Relaxed structures: I-42d ZnSnP2(110) on P63/m Si3N4(10-10)

2 cells of ZnSnP2(110) on 4 of Si3N4(10-10), with [1-10] along [1-210]; the film is strained by +2.9% and −4.6% in the plane and −0.2% along its normal. The learned potential PET-MAD placed the film on the substrate, for up to three pairs of terminations. DFT then relaxed up to 6 Å on each side of the interface, with the rest of the substrate held and the rest of the film rigid, and the same atoms of each slab alone.

The interface (96 N, 48 P, 72 Si, 24 Sn and 24 Zn atoms), relaxed in r2SCAN+rVV10:
264
Lattice="0 7.5971 0 -11.6109 0 0 0 0 56" pbc="T T F"
N -9.431 3.792 6.991
N -6.529 3.792 6.991
N -3.626 3.792 6.991
N -0.723 3.792 6.991
N -9.435 6.566 7.109
N -6.533 6.566 7.109
N -3.63 6.566 7.109
N -0.727 6.566 7.109
Si -10.887 7.366 7.17
Si -7.984 7.366 7.17
Si -5.082 7.366 7.17
Si -2.179 7.366 7.17
N -10.886 1.39 7.292
N -7.983 1.39 7.292
N -5.08 1.39 7.292
N -2.178 1.39 7.292
Si -9.434 2.332 7.697
Si -6.531 2.332 7.697
Si -3.629 2.332 7.697
Si -0.726 2.332 7.697
Si -9.433 5.009 8.064
Si -6.53 5.009 8.064
Si -3.628 5.009 8.064
Si -0.725 5.009 8.064
N -10.885 5.274 9.02
N -7.982 5.274 9.02
N -5.079 5.274 9.02
N -2.177 5.274 9.02
N -9.434 2.349 9.453
N -6.531 2.349 9.453
N -3.628 2.349 9.453
N -0.725 2.349 9.453
Si -10.885 2.409 10.396
Si -7.982 2.409 10.396
Si -5.079 2.409 10.396
Si -2.177 2.409 10.396
Si -10.887 5.399 10.756
Si -7.984 5.399 10.756
Si -5.081 5.399 10.756
Si -2.179 5.399 10.756
N -9.436 6.233 11.198
N -6.533 6.233 11.198
N -3.63 6.233 11.198
N -0.728 6.233 11.198
N -10.886 1.015 11.415
N -7.983 1.015 11.415
N -5.08 1.015 11.415
N -2.177 1.015 11.415
N -10.886 3.803 11.42
N -7.983 3.803 11.42
N -5.08 3.803 11.42
N -2.177 3.803 11.42
Si -9.434 0.215 11.907
Si -6.531 0.215 11.907
Si -3.628 0.215 11.907
Si -0.726 0.215 11.907
Si -10.885 3.583 13.143
Si -7.982 3.583 13.143
Si -5.08 3.583 13.143
Si -2.177 3.583 13.143
N -9.434 0 13.622
N -6.531 0 13.622
N -3.628 0 13.622
N -0.726 0 13.622
N -9.434 2.776 13.642
N -6.531 2.776 13.642
N -3.628 2.776 13.642
N -0.726 2.776 13.642
N -10.885 5.169 13.843
N -7.982 5.169 13.843
N -5.08 5.169 13.843
N -2.177 5.169 13.843
Si -9.434 6.005 14.292
Si -6.531 6.005 14.292
Si -3.628 6.005 14.292
Si -0.726 6.005 14.292
Si -9.434 1.377 14.665
Si -6.531 1.377 14.665
Si -3.628 1.377 14.665
Si -0.726 1.377 14.665
N -10.885 1.406 15.614
N -7.982 1.406 15.614
N -5.08 1.406 15.614
N -2.177 1.406 15.614
N -9.434 6.191 16.016
N -6.531 6.191 16.016
N -3.628 6.191 16.016
N -0.726 6.191 16.016
Si -10.885 6.22 16.964
Si -7.982 6.22 16.964
Si -5.08 6.22 16.964
Si -2.177 6.22 16.964
Si -10.885 1.592 17.337
Si -7.982 1.592 17.337
Si -5.08 1.592 17.337
Si -2.177 1.592 17.337
N -9.434 2.428 17.786
N -6.531 2.428 17.786
N -3.628 2.428 17.786
N -0.726 2.428 17.786
N -10.885 0 18.008
N -7.982 0 18.008
N -5.08 0 18.008
N -2.177 0 18.008
N -10.885 4.821 17.987
N -7.982 4.821 17.987
N -5.08 4.821 17.987
N -2.177 4.821 17.987
Si -9.434 4.014 18.486
Si -6.531 4.014 18.486
Si -3.628 4.014 18.486
Si -0.726 4.014 18.486
Si -10.885 7.382 19.722
Si -7.982 7.382 19.722
Si -5.08 7.382 19.722
Si -2.177 7.382 19.722
N -9.412 3.797 20.2
N -6.535 3.81 20.21
N -3.653 3.798 20.19
N -0.719 3.782 20.191
N -9.429 6.572 20.232
N -6.536 6.574 20.23
N -3.633 6.577 20.208
N -0.721 6.576 20.22
N -10.872 1.366 20.422
N -7.986 1.368 20.446
N -5.082 1.37 20.432
N -2.172 1.369 20.422
Si -9.433 2.212 20.88
Si -6.529 2.216 20.888
Si -3.628 2.211 20.865
Si -0.713 2.193 20.866
Si -9.403 5.168 21.245
Si -3.673 5.178 21.228
Si -0.723 5.164 21.212
Si -6.518 5.182 21.276
N -2.2 5.182 22.111
N -10.865 5.149 22.156
N -5.087 5.253 22.233
N -7.968 5.201 22.255
N -6.529 2.434 22.604
N -3.603 2.433 22.575
N -0.689 2.353 22.591
N -9.454 2.454 22.614
Si -7.982 2.427 23.534
Si -2.165 2.412 23.494
Si -10.882 2.436 23.584
Si -5.052 2.488 23.578
Si -2.203 5.393 23.795
Si -10.898 5.357 23.854
Si -5.069 5.243 24.026
Si -7.989 5.33 23.994
N -0.73 6.257 24.087
N -7.965 0.918 24.365
N -4.986 0.91 24.351
N -9.469 6.162 24.387
N -3.605 6.16 24.388
N -2.106 0.99 24.483
N -2.086 3.818 24.523
N -10.815 1.02 24.619
N -6.534 6.144 24.577
N -8.136 3.734 24.685
N -5.092 3.726 24.658
N -11.099 3.814 24.668
Si -0.656 0.149 24.931
Si -6.455 0.253 24.92
Si -9.367 0.16 25.03
Si -3.565 0.177 24.976
P -0.897 3.792 25.72
P -8.185 3.63 26.447
Sn -1.033 6.24 27.008
Sn -6.824 1.571 27.11
P -3.12 0.149 27.198
Zn -7.204 5.556 27.201
P -8.702 7.436 27.183
Zn -1.735 2.095 27.305
Zn -9.94 3.73 28.536
Sn -3.886 3.66 28.599
P -5.589 5.62 28.844
P -11.556 2.011 28.868
P -11.505 5.479 29.081
P -5.622 1.881 29.227
Zn -4.36 7.546 29.157
Sn -10.168 7.561 29.186
P -8.687 3.675 30.701
Sn -7.074 5.576 30.888
P -2.743 7.446 30.865
Zn -7.162 1.932 30.971
Sn -1.35 1.939 30.987
P -2.898 3.858 30.981
Zn -1.344 5.571 30.983
P -8.534 0.038 31.07
P -5.699 1.936 32.822
P -11.504 5.734 32.822
Sn -10.008 3.747 32.915
Zn -4.21 3.743 32.915
Zn -10.016 7.542 32.915
Sn -4.203 7.545 32.915
P -11.501 1.754 33.008
P -5.695 5.553 33.008
P -2.794 3.653 34.81
P -8.6 7.452 34.81
Sn -7.106 1.847 34.903
Zn -1.309 1.845 34.902
Zn -7.114 5.644 34.902
Sn -1.301 5.646 34.903
P -2.795 0.037 34.994
P -8.6 3.836 34.994
P -11.504 1.936 36.796
P -5.699 5.734 36.796
Zn -10.016 3.743 36.889
Sn -4.203 3.747 36.889
Sn -10.008 7.545 36.889
Zn -4.21 7.542 36.889
P -5.695 1.754 36.982
P -11.501 5.553 36.982
P -8.6 3.653 38.784
P -2.794 7.452 38.784
Zn -7.114 1.845 38.876
Sn -1.301 1.847 38.877
Sn -7.106 5.646 38.877
Zn -1.309 5.644 38.876
P -8.6 0.037 38.968
P -2.795 3.836 38.968
P -5.699 1.936 40.771
P -11.504 5.734 40.771
Sn -10.008 3.747 40.863
Zn -4.21 3.743 40.864
Zn -10.016 7.542 40.864
Sn -4.203 7.545 40.863
P -11.501 1.754 40.956
P -5.695 5.553 40.956
P -2.794 3.653 42.758
P -8.6 7.452 42.758
P -2.795 0.037 42.943
Sn -7.106 1.847 42.851
Zn -1.309 1.845 42.85
P -8.6 3.836 42.943
Zn -7.114 5.644 42.85
Sn -1.301 5.646 42.851
P -11.519 1.933 44.735
P -5.714 5.731 44.735
Zn -10.03 3.74 44.816
Sn -4.204 3.752 44.827
Zn -4.225 7.539 44.816
Sn -10.009 7.55 44.827
P -5.715 1.76 44.959
P -11.52 5.559 44.959
P -8.579 3.613 46.712
P -2.773 7.412 46.712
Sn -1.322 1.832 46.837
Sn -7.128 5.631 46.837
P -8.582 0.055 46.901
P -2.776 3.854 46.901
Zn -7.04 1.843 46.975
Zn -1.234 5.641 46.975
Sn -4.591 0.024 48.389
Zn -4.575 3.686 48.36
Sn -10.397 3.823 48.389
Zn -10.38 7.484 48.36
P -0.005 1.774 48.984
P -5.811 5.572 48.984
P -5.864 1.934 49.056
P -0.059 5.732 49.056

The strained slab of I-42d ZnSnP2(110) alone (48 P, 24 Sn and 24 Zn atoms), relaxed in r2SCAN+rVV10:
96
Lattice="0 7.5971 0 -11.6109 0 0 0 0 35.84" pbc="T T F"
P -2.958 0.069 6.739
P -8.763 3.868 6.739
P -2.912 3.672 6.814
P -8.718 7.471 6.813
Sn -7.517 1.94 7.423
Sn -1.711 5.738 7.423
Zn -1.676 1.811 7.466
Zn -7.482 5.61 7.466
Zn -9.915 3.745 8.84
Zn -4.11 7.544 8.84
P -11.483 1.981 8.9
P -5.677 5.78 8.9
Sn -4.233 3.745 8.953
Sn -10.038 7.543 8.953
P -5.666 1.708 9.074
P -11.471 5.506 9.074
P -8.595 3.67 10.849
P -2.789 7.468 10.849
Zn -7.112 1.849 10.982
Sn -1.298 1.875 10.979
Zn -1.307 5.647 10.983
Sn -7.103 5.673 10.979
P -8.618 0.057 11.052
P -2.813 3.855 11.052
P -5.688 1.95 12.859
P -11.494 5.748 12.859
P -11.49 1.768 13.045
Sn -9.998 3.761 12.952
Zn -4.2 3.757 12.952
P -5.685 5.567 13.045
Zn -10.006 7.556 12.952
Sn -4.193 7.559 12.952
P -2.784 3.667 14.847
P -8.589 7.466 14.847
Sn -7.096 1.861 14.94
Zn -1.299 1.859 14.939
Zn -7.104 5.658 14.939
Sn -1.29 5.66 14.94
P -2.785 0.051 15.031
P -8.59 3.85 15.031
P -11.494 1.95 16.834
P -5.688 5.748 16.834
Zn -10.006 3.757 16.927
Sn -4.193 3.761 16.926
Sn -9.998 7.559 16.926
Zn -4.2 7.556 16.927
P -5.685 1.768 17.019
P -11.49 5.567 17.019
P -8.589 3.667 18.821
P -2.784 7.466 18.821
Zn -7.104 1.859 18.913
Sn -1.29 1.861 18.914
Sn -7.096 5.66 18.914
Zn -1.299 5.658 18.913
P -8.59 0.051 19.005
P -2.785 3.85 19.005
P -5.688 1.95 20.808
P -11.494 5.748 20.808
Sn -9.998 3.761 20.901
Zn -4.2 3.757 20.901
Zn -10.006 7.556 20.901
Sn -4.193 7.559 20.901
P -11.49 1.768 20.993
P -5.685 5.567 20.993
P -2.784 3.667 22.796
P -8.589 7.466 22.796
Sn -7.096 1.861 22.889
Zn -1.299 1.859 22.887
Zn -7.104 5.658 22.887
Sn -1.29 5.66 22.889
P -2.785 0.051 22.98
P -8.59 3.85 22.98
P -11.509 1.947 24.772
P -5.704 5.745 24.772
Zn -10.02 3.754 24.853
Sn -4.193 3.766 24.864
Sn -9.999 7.564 24.864
Zn -4.214 7.553 24.853
P -5.704 1.774 24.996
P -11.51 5.573 24.996
P -8.569 3.627 26.749
P -2.763 7.426 26.749
P -8.571 0.069 26.939
Sn -1.312 1.846 26.874
P -2.766 3.868 26.939
Sn -7.117 5.645 26.874
Zn -7.029 1.857 27.012
Zn -1.224 5.655 27.012
Sn -4.581 0.038 28.426
Zn -4.564 3.7 28.397
Sn -10.386 3.837 28.426
Zn -10.37 7.498 28.397
P -11.606 1.788 29.021
P -5.8 5.586 29.021
P -5.854 1.948 29.093
P -0.049 5.746 29.093
